Relaxed structures: I4/mcm SrS2(001) on P4/nmm BiOCl(001)

2 cells of SrS2(001) on 5 of BiOCl(001), with [110] along [120]; the film is strained by +0.9% and +0.9% in the plane and −0.4% along its normal. The learned potential PET-MAD placed the film on the substrate, for up to three pairs of terminations. DFT then relaxed up to 6 Å on each side of the interface, with the rest of the substrate held and the rest of the film rigid, and the same atoms of each slab alone.

The interface (30 Bi, 30 Cl, 30 O, 40 S and 20 Sr atoms), relaxed in r2SCAN+rVV10:
150
Lattice="3.8929 7.7858 0 -7.7858 3.8929 0 0 0 53.76" pbc="T T F"
Cl -5.84 3.897 6.825
Cl -1.947 3.897 6.825
Cl 1.946 3.897 6.825
Cl -1.947 7.79 6.825
Cl 1.946 7.79 6.825
Bi -0.005 1.946 8.2
Bi -3.898 5.839 8.2
Bi -0.005 5.839 8.2
Bi -3.898 9.732 8.2
Bi -0.005 9.732 8.2
O -0.001 0.004 9.455
O -1.948 1.949 9.453
O -3.894 3.897 9.455
O -0.001 3.897 9.455
O -5.841 5.842 9.453
O -1.948 5.842 9.453
O 1.945 5.842 9.453
O -3.894 7.79 9.455
O -0.001 7.79 9.455
O -1.948 9.735 9.453
Bi -5.841 3.898 10.703
Bi -1.949 3.898 10.703
Bi 1.944 3.898 10.703
Bi -1.949 7.79 10.703
Bi 1.944 7.79 10.703
Cl -3.893 1.946 12.043
Cl 0 1.947 12.043
Cl -3.893 5.839 12.043
Cl 0 5.839 12.043
Cl -3.893 9.732 12.043
Cl -5.839 3.893 14.217
Cl -1.947 3.893 14.217
Cl 1.947 3.893 14.217
Cl -1.947 7.786 14.217
Cl 1.947 7.786 14.217
Bi -3.893 1.946 15.548
Bi 0 1.947 15.548
Bi -3.893 5.839 15.548
Bi 0 5.839 15.548
Bi -3.893 9.732 15.548
O 0 0 16.806
O -1.947 1.946 16.806
O -3.893 3.893 16.806
O 0 3.893 16.806
O -5.839 5.839 16.806
O -1.947 5.839 16.806
O 1.947 5.839 16.806
O -3.893 7.786 16.806
O 0 7.786 16.806
O -1.946 9.732 16.806
Bi -5.839 3.893 18.064
Bi -1.947 3.893 18.064
Bi 1.947 3.893 18.064
Bi -1.947 7.786 18.064
Bi 1.947 7.786 18.064
Cl -3.893 1.946 19.394
Cl 0 1.947 19.394
Cl -3.893 5.839 19.394
Cl 0 5.839 19.394
Cl -3.893 9.732 19.394
Cl -5.839 3.893 21.569
Cl -1.947 3.893 21.569
Cl 1.947 3.893 21.569
Cl -1.947 7.786 21.569
Cl 1.947 7.786 21.569
Bi -3.886 1.946 22.896
Bi 0 1.946 22.929
Bi -3.899 5.839 22.897
Bi 0 5.833 22.896
Bi -3.892 9.739 22.896
O -3.893 3.891 24.142
O -1.982 5.821 24.138
O 1.947 5.838 24.142
O 0.017 7.749 24.138
O -3.914 7.823 24.138
O -1.909 9.753 24.138
O -1.941 1.899 24.184
O -7.735 3.899 24.183
O -0.051 3.887 24.183
O -5.845 5.888 24.183
Bi -5.829 3.894 25.423
Bi -1.957 3.894 25.424
Bi 1.944 3.903 25.422
Bi -1.948 7.786 25.361
Bi 1.947 7.775 25.42
Cl -0.379 5.751 26.798
Cl -3.978 6.222 26.804
Cl 0.085 9.349 26.804
Cl -3.514 9.823 26.801
Cl -0.001 1.946 26.913
S -4.917 3.743 28.744
S -2.862 4.043 28.74
S 2.111 4.81 28.734
S 1.783 6.862 28.738
Sr -0.475 5.017 30.103
Sr -4.653 6.331 30.085
Sr 0.767 9.24 30.08
Sr -3.413 10.551 30.098
S -0.902 2.491 31.916
S -6.87 5.283 31.918
S -0.954 7.385 31.908
S -2.92 8.185 31.906
S -4.385 2.969 32.27
S -3.378 4.817 32.268
S 1.496 4.886 32.299
S 2.414 6.779 32.302
Sr -0.963 4.862 34.014
Sr -4.857 6.809 33.985
Sr 0.983 8.756 33.985
Sr -2.909 10.701 34.014
S -0.487 1.009 35.901
S 0.508 2.871 35.901
S -2.953 3.39 35.902
S -4.813 4.387 35.901
S 1.026 6.334 35.901
S -2.434 6.848 35.901
S -1.438 8.711 35.901
S -4.899 9.23 35.902
Sr -0.964 4.863 37.787
Sr -4.856 6.808 37.816
Sr 0.984 8.754 37.816
Sr -2.91 10.702 37.787
S -0.92 2.441 39.703
S -4.38 2.955 39.703
S -3.385 4.818 39.703
S 1.459 4.902 39.703
S -6.846 5.337 39.704
S 2.454 6.764 39.703
S -1.006 7.283 39.704
S -2.866 8.28 39.703
Sr -0.963 4.862 41.618
Sr -4.857 6.809 41.589
Sr 0.983 8.756 41.589
Sr -2.909 10.701 41.618
S -2.941 3.411 43.459
S -4.824 4.367 43.458
S 1.016 6.313 43.458
S -4.888 9.251 43.459
S -0.468 0.999 43.57
S 0.488 2.881 43.57
S -2.414 6.838 43.57
S -1.459 8.721 43.57
Sr -0.966 4.86 45.408
Sr -4.858 6.81 45.411
Sr 0.981 8.756 45.411
Sr -2.913 10.7 45.408
S -4.349 2.96 47.003
S -3.415 4.828 47.007
S 1.49 4.906 47.003
S 2.424 6.774 47.007

The strained slab of I4/mcm SrS2(001) alone (40 S and 20 Sr atoms), relaxed in r2SCAN+rVV10:
60
Lattice="3.8929 7.7858 0 -7.7858 3.8929 0 0 0 32" pbc="T T F"
S -4.882 3.561 6.81
S -2.882 4.22 6.811
S 2.293 4.838 6.817
S 1.622 6.833 6.822
Sr -0.386 5.019 8.265
Sr -4.633 6.249 8.266
Sr 0.763 9.316 8.263
Sr -3.484 10.545 8.265
S -0.89 2.503 10.086
S -6.871 5.271 10.086
S -0.946 7.385 10.085
S -2.918 8.178 10.085
S -4.382 2.965 10.485
S -3.376 4.812 10.484
S 1.504 4.886 10.49
S 2.416 6.78 10.493
Sr -0.959 4.86 12.204
Sr -4.853 6.808 12.175
Sr 0.987 8.754 12.175
Sr -2.905 10.7 12.204
S -0.483 1.007 14.091
S 0.512 2.87 14.092
S -2.949 3.389 14.092
S -4.809 4.386 14.092
S 1.03 6.332 14.092
S -2.43 6.847 14.091
S -1.435 8.709 14.092
S -4.895 9.228 14.092
Sr -0.96 4.861 15.977
Sr -4.852 6.807 16.006
Sr 0.988 8.753 16.006
Sr -2.906 10.701 15.977
S -0.916 2.44 17.893
S -4.376 2.954 17.893
S -3.381 4.816 17.894
S 1.463 4.9 17.893
S -6.842 5.335 17.894
S 2.458 6.763 17.894
S -1.002 7.282 17.894
S -2.863 8.279 17.893
Sr -0.959 4.86 19.808
Sr -4.853 6.808 19.779
Sr 0.987 8.754 19.779
Sr -2.905 10.7 19.808
S -2.938 3.41 21.649
S -4.82 4.365 21.648
S 1.02 6.312 21.648
S -4.884 9.249 21.649
S -0.464 0.997 21.76
S 0.491 2.88 21.76
S -2.41 6.837 21.76
S -1.455 8.719 21.76
Sr -0.962 4.859 23.599
Sr -4.854 6.808 23.601
Sr 0.985 8.755 23.601
Sr -2.909 10.698 23.599
S -4.345 2.958 25.193
S -3.411 4.826 25.197
S 1.494 4.905 25.193
S 2.428 6.773 25.197
